Relaxed structures from a DFT study of one Na atom on free-standing pristine monolayer InSe

They can include metastable forms and reference structures, such as a clean host or a free molecule. Learned potentials proposed many of the starting structures, and made any amorphous part.

A slab (In32NaSe32, net moment 1 μB), relaxed in r2SCAN+rVV10:
65
Lattice="16.0297 0 0 -8.0149 13.8821 0 0 0 19" pbc="T T F"
Se 2.022 1.164 5.953
Se 6.021 1.153 6.021
Se 10.007 1.154 6.022
Se 14.009 1.164 5.959
Se 4.012 4.635 6.014
Se 8.013 4.624 6.035
Se 12.014 4.634 6.019
Se 0 4.656 5.971
Se -2.004 8.097 6.01
Se 2.003 8.097 6.007
Se 6.006 8.088 6.014
Se 10.022 8.088 6.014
Se 8.016 11.549 5.956
Se -3.98 11.55 5.979
Se 0 11.565 6.009
Se 3.981 11.551 5.977
In 0.002 2.324 7.179
In -6 12.72 7.184
In 6.002 12.717 7.186
In 4.008 2.315 7.263
In 8.013 2.312 7.308
In 12.021 2.313 7.267
In -2.002 5.785 7.276
In 2.002 5.787 7.275
In 6.011 5.784 7.302
In 10.014 5.785 7.303
In -4.007 9.25 7.279
In 0 9.253 7.282
In 4.002 9.251 7.277
In 8.014 9.254 7.261
In -1.998 12.719 7.284
In 1.999 12.718 7.283
In -0.001 2.364 9.963
In -5.971 12.705 9.968
In 5.969 12.703 9.968
In 4.064 2.349 10.063
In 8.012 2.316 10.101
In 11.96 2.351 10.066
In -2.01 5.793 10.069
In 2.004 5.792 10.067
In 6.003 5.786 10.096
In 10.016 5.787 10.096
In 8.012 9.187 10.061
In -4.005 9.251 10.072
In -0.001 9.256 10.073
In 4.001 9.251 10.07
In -1.999 12.727 10.076
In 1.996 12.726 10.075
Se 14.044 1.15 11.265
Se 1.982 1.151 11.266
Se -0.003 4.615 11.334
Se -4.024 11.579 11.339
Se 4.02 11.578 11.338
Se 8.014 11.59 11.266
Se 6.006 1.151 11.374
Se 10.017 1.15 11.374
Se 3.995 4.633 11.371
Se 8.01 4.632 11.371
Se 12.028 4.636 11.371
Se -2.006 8.1 11.354
Se 2.002 8.099 11.353
Se 6.001 8.105 11.369
Se 10.022 8.107 11.371
Se -0.002 11.57 11.355
Na -0.002 0.003 13.047

A slab (In32NaSe32, net moment 1 μB), relaxed in r2SCAN+rVV10:
65
Lattice="16.0297 0 0 -8.0149 13.8821 0 0 0 19" pbc="T T F"
Se 2.048 1.131 5.893
Se 13.979 1.131 5.894
Se -0.002 4.68 5.894
Se 6.022 1.153 5.974
Se 10.004 1.153 5.974
Se 4.017 4.634 5.96
Se 8.013 4.628 5.987
Se 12.009 4.634 5.959
Se -2.008 8.112 5.973
Se 2.005 8.111 5.972
Se 6.01 8.099 5.987
Se 10.016 8.099 5.987
Se -3.999 11.56 5.974
Se -0.001 11.569 5.974
Se 3.996 11.559 5.973
Se 8.014 11.556 5.96
In -0.001 2.314 7.016
In 4.011 2.315 7.213
In 12.015 2.316 7.213
In -2.01 5.789 7.212
In 2.006 5.789 7.213
In -0.001 9.26 7.248
In -6.011 12.721 7.212
In -2.001 12.723 7.249
In 1.998 12.723 7.249
In 6.008 12.72 7.212
In 8.013 2.316 7.26
In 6.012 5.786 7.257
In 10.014 5.786 7.257
In -4.011 9.254 7.259
In 4.006 9.254 7.259
In 8.013 9.253 7.258
In 0 2.313 9.784
In 4.042 2.341 10.01
In 11.984 2.342 10.01
In -2.048 5.803 10.009
In 2.044 5.802 10.01
In -0.001 9.257 10.039
In -6.019 12.68 10.01
In -2.003 12.723 10.04
In 2 12.723 10.04
In 6.015 12.679 10.01
In 8.013 2.316 10.053
In 6.022 5.792 10.052
In 10.003 5.792 10.052
In 8.013 9.238 10.053
In -4.01 9.254 10.052
In 4.007 9.254 10.052
Se 1.955 1.184 11.218
Se 14.072 1.183 11.216
Se -0.002 4.573 11.216
Se 5.999 1.157 11.321
Se 10.028 1.157 11.321
Se 4.006 4.627 11.323
Se 8.013 4.626 11.337
Se 12.02 4.628 11.323
Se -2 8.088 11.321
Se 1.997 8.088 11.322
Se 6.007 8.099 11.337
Se 10.02 8.099 11.337
Se -4.015 11.578 11.321
Se -0.002 11.568 11.324
Se 4.012 11.577 11.322
Se 8.013 11.568 11.323
Na -0.003 2.313 13.107

A slab (In32NaSe32, net moment 1 μB), relaxed in r2SCAN+rVV10:
65
Lattice="16.0297 0 0 -8.0149 13.8821 0 0 0 19" pbc="T T F"
Se 1.928 1.114 5.903
Se 6.022 1.114 5.892
Se 3.975 4.66 5.891
Se 9.999 1.137 5.972
Se 13.98 1.135 5.969
Se -0.042 4.618 5.958
Se 7.993 4.616 5.962
Se 11.992 4.61 5.985
Se -2.036 8.08 5.984
Se 1.969 8.093 5.973
Se 5.983 8.093 5.972
Se 9.987 8.082 5.985
Se -4.038 11.539 5.958
Se -0.023 11.542 5.973
Se 7.972 11.541 5.969
Se 3.977 11.552 5.972
In 3.978 2.298 7.023
In -0.042 2.3 7.211
In 7.986 2.296 7.212
In 1.97 5.77 7.212
In 5.98 5.77 7.212
In 3.976 9.243 7.246
In -6.045 12.698 7.211
In -2.034 12.704 7.212
In 1.976 12.706 7.246
In 5.977 12.707 7.246
In 11.991 2.298 7.257
In -2.037 5.769 7.256
In 9.99 5.769 7.254
In -4.039 9.235 7.256
In -0.035 9.236 7.258
In 7.984 9.237 7.257
In 3.983 2.301 9.79
In -0.076 2.326 10.008
In 8.018 2.322 10.008
In 1.932 5.783 10.01
In 6.019 5.784 10.008
In 10.003 5.776 10.049
In 3.975 9.241 10.036
In -6.039 12.655 10.008
In -2.042 12.665 10.009
In 1.975 12.706 10.037
In 5.978 12.708 10.037
In 11.99 2.297 10.05
In -2.049 5.775 10.051
In -4.039 9.222 10.051
In -0.035 9.236 10.051
In 7.983 9.236 10.05
Se 2.016 1.165 11.203
Se 5.933 1.167 11.223
Se 3.976 4.556 11.224
Se 9.975 1.14 11.319
Se 14.003 1.139 11.322
Se -0.032 4.611 11.323
Se 7.983 4.611 11.318
Se 11.991 4.607 11.335
Se -2.035 8.081 11.337
Se 1.977 8.07 11.318
Se 5.973 8.07 11.319
Se 9.984 8.083 11.334
Se -4.039 11.551 11.323
Se -0.038 11.561 11.318
Se 3.977 11.552 11.32
Se 7.987 11.558 11.322
Na 3.961 2.288 13.109

A slab (In32NaSe32, net moment 1 μB), relaxed in r2SCAN+rVV10:
65
Lattice="16.0297 0 0 -8.0149 13.8821 0 0 0 19" pbc="T T F"
Se -0.001 4.762 6.701
Se -3.892 11.502 6.7
Se 3.891 11.503 6.701
Se 6.01 1.147 6.815
Se 10.014 1.148 6.813
Se 3.999 4.634 6.811
Se 8.013 4.627 6.841
Se 12.026 4.634 6.815
Se -2 8.101 6.823
Se 1.998 8.101 6.825
Se 6.002 8.102 6.816
Se 10.025 8.102 6.814
Se 0 11.563 6.825
Se 1.971 1.138 7.005
Se 14.055 1.139 7.001
Se 8.014 11.605 7.001
In 4.049 2.341 8.112
In 8.011 2.305 8.1
In 11.976 2.339 8.111
In -0.003 2.586 8.079
In -2.011 5.798 8.093
In 2.008 5.799 8.097
In 6.002 5.789 8.099
In 10.022 5.791 8.1
In -3.999 9.244 8.094
In 3.995 9.245 8.095
In 8.014 9.208 8.113
In -0.002 9.254 8.107
In -5.777 12.588 8.081
In 5.776 12.59 8.08
In -1.989 12.721 8.097
In 1.989 12.723 8.096
Na 0.001 0.002 9.505
In 4.055 2.341 10.886
In 8.013 2.306 10.896
In 11.974 2.34 10.885
In -0.005 2.591 10.926
In -2.012 5.8 10.898
In 2.007 5.797 10.901
In 5.998 5.787 10.894
In 10.024 5.788 10.895
In -3.997 9.244 10.9
In 3.998 9.244 10.899
In 8.016 9.2 10.888
In 0.001 9.254 10.893
In -5.776 12.586 10.929
In 5.774 12.588 10.927
In -1.991 12.723 10.902
In 1.989 12.724 10.901
Se 1.974 1.142 11.994
Se 14.051 1.142 12
Se 8.013 11.599 12.003
Se 6.014 1.147 12.184
Se 10.013 1.148 12.184
Se 3.999 4.635 12.186
Se 8.012 4.629 12.153
Se 12.027 4.635 12.182
Se -2 8.101 12.171
Se 2 8.1 12.171
Se 6 8.098 12.182
Se 10.03 8.099 12.184
Se 0 11.564 12.17
Se -0.003 4.769 12.299
Se -3.888 11.498 12.3
Se 3.886 11.499 12.298
